Relaxed structures from a DFT study of the reaction Si-O + H2 → Si-H + H-O of one molecule with one Si-O bond in organosilicate glass (SiCOH) with one methyl group to three Si (modelled as Si30C10O55H30)

They can include metastable forms, forms that only their symmetry keeps from distorting, and reference structures, such as a clean host or a free molecule. Many lattices were held, and may come from another functional. Learned potentials proposed many of the starting structures, and made any amorphous part.

A cell of the film with the gas or its products, at a minimum along the reaction's path (10 C, 32 H, 55 O and 30 Si atoms), relaxed in r2SCAN+rVV10:
127
Lattice="12.0529 -0.1665 0.149 -0.1665 11.8521 0.194 0.1479 0.1981 12.4905" pbc="T T T"
O 10.362 0.101 0.29
O 3.823 9.166 0.541
H 2.884 3.999 0.595
C 8.252 9.519 0.605
O 4.175 1.199 0.744
H 9.308 9.78 0.673
Si 2.595 1.586 0.79
Si 8.72 5.403 0.802
H 11.476 9.167 0.849
H 0.002 9.772 0.865
H 7.685 10.328 1.071
O 6.593 2.154 1.22
H 1.263 3.606 1.203
H 10.206 7.308 1.235
O 5.652 7.362 1.171
H 8.079 8.612 1.187
C 2.324 3.339 1.268
O 9.254 2.152 1.458
Si 10.068 0.786 1.722
H 2.773 6.398 1.68
Si 4.397 8.235 1.748
O 1.829 0.562 1.826
Si 5.404 1.207 1.766
O 7.921 4.365 1.772
C 9.691 6.556 1.84
Si 7.868 2.783 2.001
O 5.821 11.56 2.192
H 2.668 3.528 2.29
H 10.448 5.973 2.374
C 3.108 7.121 2.431
O 11.427 1.122 2.542
H 9.075 7.07 2.585
O 8.981 11.618 2.748
H 2.238 7.694 2.767
Si 0.684 0.51 2.973
O 4.953 9.179 2.957
O 4.868 1.758 3.206
H 11.698 7.781 3.177
H 3.499 6.561 3.287
Si 5.68 10.521 3.439
O 0.075 10.843 3.517
O 7.734 2.435 3.561
O 7.168 10.183 3.998
Si 8.561 10.993 4.174
O 1.216 1.224 4.316
C 11.702 7.945 4.256
H 0.643 7.858 4.491
O 9.713 9.981 4.648
O 4.83 11.289 4.603
Si 4.902 1.049 4.674
H 10.979 7.261 4.71
Si 11.321 9.685 4.685
O 8.541 0.375 5.024
Si 7.749 1.796 5.033
O 3.598 1.484 5.479
O 6.213 1.551 5.489
H 6.439 7.781 5.505
Si 1.991 1.517 5.715
H 1.688 3.961 5.699
O 8.494 2.855 5.973
H 6.984 6.182 6.042
H 5.253 6.557 5.993
C 6.242 6.97 6.213
O 11.792 9.974 6.206
C 1.444 3.136 6.376
H 0.359 3.129 6.528
O 1.693 0.352 6.798
H 11.967 6.694 7.094
H 1.917 3.328 7.344
O 9.732 4.655 7.441
Si 8.932 3.252 7.466
H 0.745 5.484 7.693
Si 11.321 10.113 7.739
C 0.044 6.303 7.877
Si 6.337 7.575 7.946
O 10.513 11.493 7.948
O 3.2 10.345 7.953
O 9.891 2.084 8.067
O 10.376 8.872 8.126
O 7.764 8.329 8.185
O 5.163 8.659 8.23
Si 1.908 11.268 8.239
O 8.117 0.106 8.303
O 7.598 3.368 8.369
H 3.667 4.607 8.42
O 0.616 10.304 8.499
Si 9.652 0.56 8.564
Si 10.491 5.492 8.634
H 0.492 6.982 8.609
Si 4.474 9.954 8.883
O 5.455 11.243 8.892
O 6.192 6.322 8.981
Si 9.163 8.23 8.982
H 3.101 6.128 9.129
O 9.526 6.673 9.197
O 2.391 0.319 9.361
C 3.598 5.178 9.352
Si 6.755 11.863 9.609
Si 7.182 3.021 9.899
O 10.687 4.459 9.865
O 6.639 1.5 9.987
H 2.969 4.611 10.047
Si 5.288 5.452 10.017
O 9.848 0.481 10.171
O 6.013 4.029 10.325
O 9.048 9.033 10.382
O 3.992 9.611 10.383
H 1.335 8.053 10.65
O 0.213 0.327 10.738
O 8.5 3.2 10.829
O 7.196 10.913 10.827
Si 1.812 0.276 10.874
Si 10.003 3.738 11.131
Si 10.905 0.876 11.323
O 6.645 8.415 11.278
H 2.581 7.048 11.423
Si 7.836 9.529 11.368
O 10.985 2.488 11.46
O 5.228 6.234 11.454
C 1.98 7.956 11.531
Si 3.05 9.445 11.692
O 2.24 1.557 11.752
O 2.125 10.781 11.812
Si 6.354 7.122 12.205
O 9.916 4.789 12.349
O 7.748 6.321 12.367
H 1.331 7.837 12.403

A cell of the film with the gas or its products, at a minimum along the reaction's path (10 C, 32 H, 55 O and 30 Si atoms), relaxed in r2SCAN+rVV10:
127
Lattice="12.0529 -0.1665 0.149 -0.1665 11.8521 0.194 0.1479 0.1981 12.4905" pbc="T T T"
O 10.313 -0.019 0.235
Si 2.893 2.163 0.242
O 4.503 1.984 0.353
H 1.305 4.024 0.385
O 3.804 9.081 0.392
C 2.372 3.89 0.588
H 10.46 7.36 0.73
Si 8.938 5.458 0.816
C 8.245 9.482 0.851
H 9.326 9.535 0.981
O 6.934 2.366 1.142
H 7.83 10.439 1.172
O 2.249 1.143 1.336
O 5.546 7.31 1.296
Si 5.548 1.617 1.509
C 10.064 6.72 1.526
H 7.844 8.708 1.51
O 5.796 0.009 1.637
O 9.53 2.098 1.585
H 2.553 4.116 1.645
Si 10.289 0.679 1.704
Si 4.324 8.318 1.718
H 2.517 6.671 1.855
Si 8.184 2.851 2.05
O 8.398 4.44 1.968
H 10.909 6.222 2.013
O 1.014 10.705 2.106
O 11.79 0.956 2.22
Si 1.188 0.431 2.304
H 9.57 7.359 2.259
C 2.981 7.38 2.548
O 4.911 9.438 2.738
H 0.509 10.116 2.684
H 2.208 8.068 2.905
O 9.372 11.57 2.95
O 4.993 2.126 2.963
Si 5.546 10.852 3.113
H 3.362 6.817 3.405
O 7.87 2.448 3.559
H 11.315 9.065 3.715
O 7.036 10.598 3.677
O 1.57 0.621 3.857
Si 8.478 11.073 4.201
O 4.678 11.612 4.265
Si 4.864 1.36 4.398
H 9.369 6.814 4.528
O 9.198 9.815 4.89
Si 7.725 1.859 5.034
H 0.92 3.493 5.02
Si 10.552 8.918 4.983
O 8.471 0.417 5.092
O 3.526 1.818 5.154
Si 1.986 1.288 5.274
O 6.141 1.71 5.341
H 10.946 6.49 5.259
C 10.084 7.164 5.28
H 6.777 7.565 5.62
C 0.861 2.663 5.731
H 11.878 2.14 5.908
O 8.446 2.901 6.008
H 5.598 6.33 6.092
O 11.502 9.528 6.159
H 7.326 6.009 6.278
H 9.596 7.061 6.255
O 1.947 0.138 6.412
C 6.558 6.785 6.357
H 1.105 3.042 6.729
H 0.018 6.931 7.141
Si 8.952 3.189 7.502
O 9.752 4.595 7.507
H 0.77 5.385 7.578
Si 11.328 9.97 7.707
O 10.563 11.395 7.787
C 0.133 6.197 7.942
O 3.358 10.347 7.939
O 9.923 1.983 7.996
Si 2.014 11.234 7.999
Si 6.492 7.48 8.056
O 5.297 8.578 8.139
O 0.736 10.251 8.242
O 7.641 3.251 8.439
O 7.881 8.266 8.418
Si 9.777 0.456 8.516
H 3.775 4.641 8.458
O 10.474 8.845 8.467
O 8.062 11.832 8.621
Si 10.577 5.382 8.688
H 0.655 6.692 8.768
Si 4.564 9.804 8.879
O 2.257 0.449 9.03
O 6.277 6.274 9.129
O 5.572 11.052 9.11
Si 9.263 8.116 9.241
O 9.644 6.549 9.333
H 3.179 6.05 9.354
C 3.702 5.093 9.454
Si 6.883 11.731 9.75
O 10.809 4.284 9.852
Si 7.26 2.9 9.977
O 10.212 0.361 10.072
O 6.717 1.378 10.081
H 3.098 4.424 10.073
Si 5.385 5.36 10.139
O 3.943 9.245 10.259
O 6.131 3.941 10.427
Si 2.077 0.511 10.641
H 0.897 8.781 10.703
O 9.129 8.801 10.699
O 8.622 3.038 10.847
O 0.512 0.382 11.015
O 7.41 10.84 10.979
Si 10.101 3.629 11.142
O 2.619 1.92 11.219
Si 11.083 0.795 11.356
O 11.089 2.408 11.542
O 6.66 8.378 11.476
O 2.713 11.163 11.542
O 5.312 6.121 11.584
H 1.719 7.497 11.615
C 1.505 8.572 11.591
Si 7.907 9.427 11.593
Si 3.05 9.572 11.579
O 9.969 4.77 12.267
Si 6.36 7.062 12.377
H 3.088 4.811 12.484
H 0.911 8.827 12.475
O 7.773 6.301 12.605

A cell of the film after the reaction (10 C, 32 H, 55 O and 30 Si atoms), relaxed in r2SCAN+rVV10:
127
Lattice="12.0529 -0.1665 0.149 -0.1665 11.8521 0.194 0.1479 0.1981 12.4905" pbc="T T T"
O 10.314 0.004 0.294
Si 2.933 2.186 0.306
H 1.464 4.14 0.255
O 4.531 1.904 0.403
O 3.76 9.024 0.425
C 2.519 3.962 0.494
Si 8.885 5.464 0.848
H 10.333 7.423 0.788
C 8.169 9.533 0.853
H 9.248 9.588 0.996
H 1.511 10.682 1.067
O 6.974 2.289 1.181
H 7.749 10.496 1.152
O 5.491 7.254 1.313
O 2.222 1.348 1.505
H 2.685 4.251 1.538
H 7.762 8.772 1.525
Si 5.583 1.554 1.557
C 9.956 6.762 1.575
O 5.829 -0.054 1.698
O 9.579 2.11 1.683
Si 10.284 0.658 1.783
Si 4.286 8.269 1.76
H 2.467 6.643 1.929
O 8.362 4.422 1.985
O 1.143 10.739 1.966
Si 8.196 2.83 2.101
H 10.816 6.294 2.067
Si 1.221 0.401 2.348
O 11.777 0.848 2.349
H 9.434 7.377 2.31
C 2.929 7.37 2.603
O 4.891 9.394 2.762
H 2.162 8.082 2.925
O 5.018 2.076 2.999
O 9.277 11.563 2.967
Si 5.551 10.789 3.172
H 3.294 6.833 3.485
O 7.846 2.452 3.609
H 11.386 9.17 3.754
O 7.021 10.491 3.766
O 1.595 0.392 3.916
Si 8.455 11.037 4.255
O 4.686 11.566 4.313
Si 4.853 1.317 4.434
H 9.444 6.848 4.551
H 0.789 3.306 4.689
Si 10.621 8.961 5.001
O 9.236 9.826 4.95
O 8.426 0.396 5.126
Si 7.697 1.845 5.077
O 3.49 1.761 5.151
Si 1.953 1.217 5.272
H 11.021 6.527 5.277
C 10.159 7.2 5.3
O 6.113 1.696 5.392
C 0.788 2.61 5.535
H 6.77 7.671 5.642
H 11.822 2.06 5.809
O 8.431 2.877 6.051
H 5.58 6.429 6.071
H 7.309 6.089 6.24
O 11.525 9.554 6.229
C 6.545 6.865 6.349
H 9.674 7.092 6.275
H 1.045 3.167 6.441
O 1.892 0.217 6.545
H 0.024 6.962 7.202
Si 8.957 3.2 7.529
O 9.756 4.606 7.511
H 0.758 5.4 7.611
Si 11.339 9.98 7.771
O 3.358 10.326 7.875
O 10.602 11.419 7.88
O 9.939 2.007 8.037
C 0.125 6.21 7.987
Si 6.492 7.501 8.07
Si 2.022 11.212 8.057
O 5.28 8.575 8.213
O 0.747 10.235 8.318
H 3.808 4.606 8.407
O 7.872 8.297 8.438
O 7.656 3.282 8.476
O 10.47 8.867 8.532
Si 9.776 0.483 8.558
O 8.067 11.857 8.607
Si 10.559 5.395 8.705
H 0.644 6.68 8.829
Si 4.566 9.863 8.853
O 5.573 11.119 9.007
O 6.296 6.267 9.118
O 2.368 0.315 9.169
H 3.207 6.066 9.208
O 9.617 6.56 9.339
Si 9.245 8.129 9.271
C 3.706 5.106 9.376
Si 6.873 11.752 9.714
O 10.769 4.3 9.877
Si 7.246 2.917 10.001
H 3.063 4.482 10.003
O 10.116 0.405 10.141
O 6.721 1.388 10.084
Si 5.371 5.366 10.11
O 3.949 9.449 10.284
O 6.088 3.939 10.428
H 0.986 8.567 10.606
Si 2.029 0.443 10.743
O 9.085 8.787 10.74
O 8.58 3.082 10.907
O 7.339 10.813 10.931
O 0.44 0.426 10.982
Si 10.066 3.668 11.179
O 2.623 1.817 11.336
Si 11.023 0.835 11.4
H 1.961 7.295 11.375
C 1.61 8.329 11.475
O 6.61 8.371 11.508
O 11.045 2.443 11.591
O 5.262 6.132 11.551
Si 7.848 9.431 11.601
Si 3.022 9.502 11.601
O 2.455 11.034 11.778
O 9.955 4.813 12.3
H 3.288 4.809 12.363
Si 6.31 7.041 12.385
H 0.979 8.386 12.369
O 7.711 6.264 12.61

A cell of the film after the gas was taken out (10 C, 30 H, 55 O and 30 Si atoms), relaxed in r2SCAN+rVV10:
125
Lattice="12.0529 -0.1665 0.149 -0.1665 11.8521 0.194 0.1479 0.1981 12.4905" pbc="T T T"
O 10.382 0.103 0.286
H 2.906 3.996 0.595
O 3.801 9.167 0.572
C 8.315 9.505 0.579
H 9.388 9.696 0.624
O 4.214 1.198 0.728
Si 2.632 1.58 0.79
Si 8.722 5.41 0.798
H 7.81 10.349 1.052
O 6.64 2.13 1.208
H 1.293 3.591 1.217
H 10.24 7.296 1.206
O 5.651 7.37 1.167
H 8.095 8.614 1.172
C 2.356 3.332 1.271
O 9.298 2.169 1.467
Si 10.098 0.791 1.719
H 2.775 6.385 1.713
O 1.878 0.556 1.833
Si 5.442 1.193 1.752
O 7.932 4.366 1.77
C 9.713 6.561 1.822
Si 4.397 8.229 1.762
Si 7.899 2.782 1.998
O 5.843 11.54 2.176
H 2.708 3.52 2.291
H 10.461 5.968 2.359
O 11.464 1.107 2.531
C 3.123 7.106 2.459
H 9.112 7.095 2.564
O 8.995 11.633 2.74
H 2.259 7.675 2.814
Si 0.717 0.489 2.962
O 4.972 9.165 2.968
O 4.905 1.747 3.191
H 11.714 7.749 3.206
H 3.532 6.544 3.305
Si 5.703 10.51 3.431
O 0.105 10.816 3.482
O 7.757 2.433 3.558
O 7.193 10.178 3.986
Si 8.582 10.994 4.162
O 1.226 1.188 4.322
C 11.72 7.936 4.281
H 0.659 7.849 4.519
O 9.738 9.98 4.619
O 4.853 11.28 4.594
Si 4.925 1.04 4.659
H 10.992 7.264 4.747
Si 11.344 9.687 4.673
O 8.562 0.37 5.02
Si 7.766 1.789 5.027
O 3.617 1.476 5.456
O 6.23 1.539 5.482
H 6.254 7.802 5.499
Si 2.013 1.507 5.707
H 1.715 3.95 5.657
O 8.498 2.851 5.974
H 6.895 6.221 5.981
H 5.152 6.525 6.047
C 6.136 6.977 6.209
O 11.802 10.016 6.191
C 1.468 3.136 6.346
H 0.383 3.134 6.497
O 1.727 0.359 6.811
H 11.95 6.695 7.073
H 1.94 3.342 7.312
O 9.704 4.659 7.442
Si 8.907 3.255 7.472
H 0.719 5.47 7.653
Si 11.306 10.135 7.718
C 0.031 6.296 7.851
Si 6.313 7.568 7.938
O 10.479 11.504 7.932
O 3.184 10.313 7.972
O 9.856 2.09 8.094
O 7.753 8.311 8.122
O 10.36 8.883 8.073
Si 1.906 11.259 8.249
O 8.085 0.105 8.327
O 5.154 8.65 8.281
O 7.562 3.369 8.36
H 3.631 4.672 8.411
O 0.59 10.325 8.495
Si 9.624 0.557 8.571
Si 10.476 5.502 8.622
H 0.495 6.965 8.583
Si 9.146 8.245 8.933
Si 4.447 9.936 8.925
O 5.425 11.227 8.947
O 6.201 6.314 8.977
H 3.096 6.188 9.154
O 9.524 6.695 9.179
O 2.409 0.291 9.379
C 3.58 5.226 9.354
Si 6.728 11.869 9.639
Si 7.152 3.03 9.895
O 10.672 4.476 9.857
O 6.605 1.512 9.998
H 2.947 4.657 10.043
Si 5.277 5.466 10.014
O 9.842 0.463 10.175
O 5.979 4.033 10.324
O 9.017 9.07 10.318
O 3.938 9.582 10.415
O 0.22 0.363 10.72
H 1.305 8.008 10.716
O 8.477 3.217 10.815
Si 1.814 0.271 10.886
O 7.183 10.94 10.871
Si 9.984 3.748 11.116
Si 10.902 0.884 11.315
O 6.649 8.43 11.28
O 10.96 2.495 11.444
O 5.226 6.252 11.448
Si 7.842 9.544 11.357
H 2.519 7.033 11.57
C 1.927 7.952 11.616
Si 3.009 9.438 11.736
O 2.27 1.55 11.754
O 2.078 10.771 11.845
Si 6.355 7.135 12.201
O 9.908 4.795 12.338
O 7.746 6.33 12.369
H 1.256 7.885 12.478

A cell of the film with the gas or its products, at a minimum along the reaction's path (10 C, 32 H, 55 O and 30 Si atoms), relaxed in r2SCAN+rVV10:
127
Lattice="11.9381 -0.1924 -0.2767 -0.1928 12.2302 -0.2485 -0.2786 -0.251 11.684" pbc="T T T"
Si 3.542 7.688 -0.192
C 9.11 9.753 -0.168
O 5.893 3.042 -0.117
O 2.979 9.202 -0.087
O 3.479 4.196 0.009
O 0.861 4.502 0.023
O 1.313 11.196 -0.011
O 2.383 6.611 0.114
Si 4.325 2.826 0.236
H 9.073 1.662 0.345
Si 7.396 10.236 0.261
H 11.756 1.365 0.382
H 8.802 1.016 0.588
Si 2.259 5.069 0.637
O 10.423 4.964 0.669
H 9.717 9.749 0.741
O 7.853 4.502 0.822
O 4.726 7.42 0.854
H 1.465 2.031 1.074
O 7.379 11.631 1.11
O 6.732 9.11 1.221
C 0.614 1.427 1.395
Si 0.907 11.905 1.386
Si 9.216 4.622 1.703
O 11.625 10.829 1.734
O 4.223 2.484 1.84
H -0.1 7.867 1.943
Si 5.74 8.053 1.912
H 9.885 2.27 2.189
H 0.264 1.835 2.349
H 1.52 8.437 2.391
C 2.245 4.999 2.477
O 6.597 6.85 2.527
O 2.117 11.847 2.502
O 6.53 1.474 2.6
Si 6.862 -0.095 2.706
C 9.619 3.165 2.75
O 9.007 5.866 2.746
C 0.486 8.334 2.743
O 5.279 11.332 2.718
H 2.158 3.967 2.83
H 3.17 5.42 2.89
H 1.404 5.573 2.877
Si 5.265 2.373 3.059
O 4.881 8.75 3.095
Si -0.216 9.959 3.241
H 8.777 2.911 3.403
H 10.467 3.427 3.394
O 5.845 3.824 3.489
O 10.199 9.616 3.479
Si 7.797 6.567 3.556
H 0.501 7.661 3.608
O 7.639 11.877 3.733
Si 4.87 10.193 3.806
Si 2.123 11.442 4.082
O 8.327 7.927 4.227
O 4.559 1.744 4.37
O 3.399 10.486 4.377
O 0.742 10.654 4.39
Si 9.416 8.997 4.737
O 7.191 5.663 4.758
Si 6.262 4.366 4.956
O 5.993 10.231 4.986
H 10.292 5.289 5.086
Si 7.357 11.115 5.134
O 2.451 0.518 5.295
O 8.62 10.187 5.487
Si 3.761 1.367 5.723
O 7.162 3.22 5.714
O 10.486 8.341 5.732
O 4.902 4.7 5.789
C 10.229 5.522 6.154
H 9.171 5.588 6.426
O 3.35 2.704 6.54
O 0.761 7.157 6.483
O 7.335 -0.052 6.574
Si 11.09 7.09 6.554
O 4.707 0.447 6.663
H 10.662 4.682 6.709
Si 3.784 4.226 6.882
O 2.44 5.132 6.876
Si 7.427 3.126 7.317
H 7.473 9.113 7.311
Si 1.926 6.567 7.443
Si 6.095 0.452 7.495
O 3.234 7.532 7.489
O 8.933 2.831 7.823
O 6.432 1.98 7.917
O 7.044 4.593 7.875
O 10.944 7.461 8.138
O 5.677 6.742 8.328
C 7.662 9.463 8.328
H 2.194 9.694 8.339
H 8.527 10.13 8.301
O 4.467 4.378 8.358
O 5.791 11.713 8.528
Si 4.409 7.725 8.59
O 4.872 9.257 8.57
H 10.402 0.555 8.68
Si 5.834 5.188 8.758
H 1.188 11.074 8.78
O 1.264 6.486 8.938
H 7.933 8.578 8.914
Si 6.127 10.192 9.027
C 2.022 10.444 9.115
H 2.911 11.074 9.173
H 8.839 0.177 9.417
Si 9.262 2.564 9.42
C 9.74 0.792 9.521
Si -0.012 7.249 9.643
H 3.638 1.44 9.825
O 10.434 3.556 9.943
O 3.839 7.236 10.008
O 7.908 2.928 10.256
O 6.227 4.993 10.314
H 10.237 0.505 10.448
O 11.151 6.059 10.361
O 0.387 8.587 10.458
O 6.165 10.215 10.649
Si 1.536 9.723 10.735
H 9.302 10.197 10.814
C 3.438 1.198 10.876
H 2.369 1 10.976
Si 11.054 4.59 11.024
H 3.986 0.28 11.117
H 8.869 8.5 11.077
Si 6.843 3.741 11.167

A cell of the film with the gas or its products, at a minimum along the reaction's path (10 C, 32 H, 55 O and 30 Si atoms), relaxed in r2SCAN+rVV10:
127
Lattice="11.9381 -0.1924 -0.2767 -0.1928 12.2302 -0.2485 -0.2786 -0.251 11.684" pbc="T T T"
C 9.151 9.75 -0.28
O 5.823 3.123 -0.079
O 3.016 9.218 -0.137
O 1.294 11.17 -0.074
O 3.372 4.168 0.003
O 0.786 4.599 0.077
O 2.422 6.637 0.114
H 0.082 1.606 0.245
Si 7.453 10.262 0.181
Si 4.265 2.839 0.262
O 10.322 5.122 0.609
H 9.781 9.752 0.612
Si 2.219 5.111 0.653
O 4.832 7.448 0.706
O 7.734 4.706 0.788
O 7.452 11.686 0.991
C 0.617 1.467 1.187
H 1.515 2.089 1.155
O 6.814 9.152 1.183
Si 0.877 11.953 1.278
H 11.733 7.756 1.519
H 9.494 2.232 1.649
Si 9.13 4.676 1.619
O 11.577 10.928 1.66
Si 5.794 8.081 1.817
O 4.18 2.524 1.873
H -0.01 1.847 1.999
H 1.437 8.495 2.188
C 9.486 3.044 2.385
O 2.082 11.923 2.399
O 6.522 1.495 2.485
C 2.246 5.052 2.493
O 6.623 6.884 2.483
Si 6.891 -0.067 2.579
C 0.417 8.399 2.578
O 5.31 11.342 2.556
O 8.991 5.794 2.801
H 10.463 3.067 2.879
H 2.084 4.032 2.855
H 3.213 5.395 2.879
H 1.467 5.694 2.914
Si 11.687 9.827 2.857
Si 5.282 2.375 3.036
O 4.871 8.774 2.956
H 8.736 2.795 3.142
H 0.454 7.714 3.433
O 10.175 9.667 3.403
O 5.895 3.808 3.479
Si 7.786 6.577 3.547
O 7.638 11.917 3.633
Si 4.872 10.223 3.654
Si 2.112 11.476 3.965
O 8.342 7.94 4.185
O 3.404 10.533 4.22
O 0.745 10.667 4.276
H 10.448 0.605 4.438
O 4.631 1.707 4.36
Si 9.41 9.042 4.668
O 7.144 5.711 4.756
O 5.979 10.26 4.848
H 11.037 0.674 4.891
Si 6.282 4.369 4.947
Si 7.334 11.15 5.029
H 10.242 5.29 5.074
O 2.441 0.534 5.2
O 8.594 10.226 5.405
Si 3.751 1.356 5.673
O 7.211 3.253 5.718
O 10.494 8.4 5.659
O 4.902 4.677 5.752
C 10.18 5.574 6.129
H 9.123 5.666 6.398
O 0.736 7.162 6.387
O 7.281 -0.026 6.472
O 3.317 2.701 6.463
Si 11.074 7.137 6.48
O 4.646 0.43 6.656
H 10.601 4.755 6.723
Si 3.755 4.218 6.815
O 2.426 5.143 6.777
H 7.442 9.087 7.219
Si 7.416 3.116 7.329
Si 1.901 6.572 7.347
Si 6.063 0.444 7.438
O 3.194 7.557 7.398
O 6.39 1.971 7.873
O 8.894 2.785 7.901
O 7.017 4.578 7.891
O 10.958 7.532 8.061
O 5.623 6.735 8.227
C 7.651 9.434 8.234
H 8.515 10.101 8.191
O 4.416 4.366 8.3
H 2.208 9.73 8.274
Si 4.369 7.731 8.504
O 4.86 9.255 8.511
O 5.808 11.695 8.465
Si 5.769 5.193 8.704
O 1.237 6.467 8.839
H 7.934 8.549 8.813
H 1.225 11.113 8.753
Si 6.132 10.171 8.96
C 2.05 10.463 9.069
H 2.949 11.079 9.138
H 8.725 0.202 9.431
H 10.472 0.489 9.375
Si 9.175 2.581 9.518
Si -0.012 7.262 9.555
C 9.537 0.811 9.844
H 3.679 1.398 9.867
O 3.776 7.234 9.911
O 10.385 3.553 9.99
O 7.823 3.015 10.312
O 6.1 5.054 10.276
O 11.116 6.079 10.25
O 0.434 8.566 10.395
O 6.192 10.193 10.581
Si 1.563 9.717 10.678
H 9.339 10.166 10.674
H 9.592 0.604 10.918
C 3.452 1.171 10.915
H 2.387 0.944 10.987
Si 10.994 4.659 11.005
H 8.874 8.486 10.989
H 4.019 0.274 11.191
Si 6.735 3.849 11.171
Si 3.295 7.449 11.426

A cell of the film with the gas or its products, at a minimum along the reaction's path (10 C, 32 H, 55 O and 30 Si atoms), relaxed in r2SCAN+rVV10:
127
Lattice="11.9381 -0.1924 -0.2767 -0.1928 12.2302 -0.2485 -0.2786 -0.251 11.684" pbc="T T T"
C 9.207 9.858 -0.417
Si 3.661 7.801 -0.243
O 3.131 9.334 -0.219
O 1.204 11.096 -0.12
H 11.892 1.31 0.136
O 5.616 3.055 0.064
Si 7.516 10.27 0.15
Si 4.047 2.897 0.443
H 9.907 9.928 0.418
O 3.297 4.332 0.482
O 2.589 6.839 0.473
O 5.099 7.613 0.453
O 10.306 4.801 0.669
O 7.695 4.508 0.752
O 7.446 11.705 0.94
O 7.04 9.175 1.266
Si 0.798 11.77 1.292
C 0.448 1.287 1.361
Si 2.615 5.498 1.394
H 1.307 1.956 1.461
Si 9.056 4.449 1.64
H 11.669 7.486 1.629
O 1.031 5.206 1.661
Si 5.943 8.09 1.726
O 11.558 10.659 1.671
H 9.321 1.99 1.765
H 11.687 1.323 1.894
O 4.009 2.324 1.986
H 1.369 8.25 2.211
H 0.755 4.524 2.28
O 6.688 6.836 2.388
O 2.037 11.736 2.369
Si 6.865 -0.139 2.548
O 6.45 1.411 2.491
C 9.326 2.829 2.468
O 5.289 11.253 2.495
C 0.371 8.156 2.654
O 8.927 5.585 2.812
O 4.9 8.688 2.817
H 4.532 5.843 2.929
Si 11.672 9.594 2.904
H 10.289 2.835 2.991
C 3.449 5.75 3.009
Si 5.186 2.22 3.082
H 8.551 2.639 3.215
O 5.76 3.681 3.476
Si 7.756 6.443 3.527
H 3.057 6.647 3.498
H 0.452 7.478 3.511
O 10.182 9.483 3.508
Si 4.856 10.111 3.569
O 7.598 11.816 3.61
H 3.242 4.898 3.666
Si 2.083 11.305 3.936
O 8.353 7.753 4.234
O 3.392 10.379 4.161
O 0.743 10.473 4.286
O 4.629 1.531 4.437
O 6.989 5.618 4.693
Si 9.367 8.891 4.755
O 5.947 10.116 4.774
Si 6.162 4.262 4.929
Si 7.274 11.032 4.994
O 2.377 0.379 5.151
H 10.035 5.199 5.208
O 8.52 10.106 5.403
Si 3.672 1.177 5.696
O 7.114 3.16 5.682
O 4.804 4.534 5.78
O 10.371 8.294 5.856
C 9.992 5.474 6.267
O 7.156 -0.163 6.441
O 3.229 2.533 6.469
H 8.942 5.611 6.546
O 0.594 6.996 6.465
Si 10.951 6.996 6.63
O 4.494 0.194 6.688
Si 3.648 4.057 6.824
O 2.32 4.983 6.751
H 10.379 4.631 6.852
H 7.29 8.921 7.197
Si 7.235 2.962 7.29
Si 5.936 0.27 7.423
Si 1.802 6.399 7.368
O 3.087 7.405 7.393
O 6.169 1.834 7.781
O 8.683 2.554 7.869
O 6.867 4.414 7.903
H 8.409 9.905 8.147
O 10.907 7.329 8.232
C 7.534 9.254 8.21
H 2.16 9.722 8.218
O 4.273 4.222 8.322
O 5.493 6.585 8.28
Si 4.242 7.594 8.521
O 5.748 11.546 8.471
O 4.755 9.114 8.567
Si 5.633 5.036 8.733
H 1.071 11.028 8.689
H 7.816 8.359 8.775
O 1.188 6.239 8.873
Si 6.052 10.019 8.98
C 1.95 10.452 9.003
H 2.799 11.139 9.05
H 8.973 0.126 9.486
H 10.639 0.719 9.548
Si 8.95 2.533 9.495
Si 0.026 7.084 9.668
O 9.887 3.81 9.821
C 9.628 0.883 9.935
H 3.258 1.827 9.909
O 3.575 7.123 9.906
O 7.532 2.726 10.287
O 5.963 4.882 10.303
O 0.557 8.418 10.405
O 11.275 5.942 10.492
H 9.29 10.273 10.478
Si 1.569 9.685 10.631
O 6.171 10.063 10.601
C 3.019 1.485 10.923
H 8.959 8.583 10.881
H 9.624 0.714 11.016
H 1.934 1.393 11.001
Si 10.862 4.45 10.966
H 3.461 0.491 11.055
Si 6.575 3.665 11.201
H 0.07 3.735 11.307
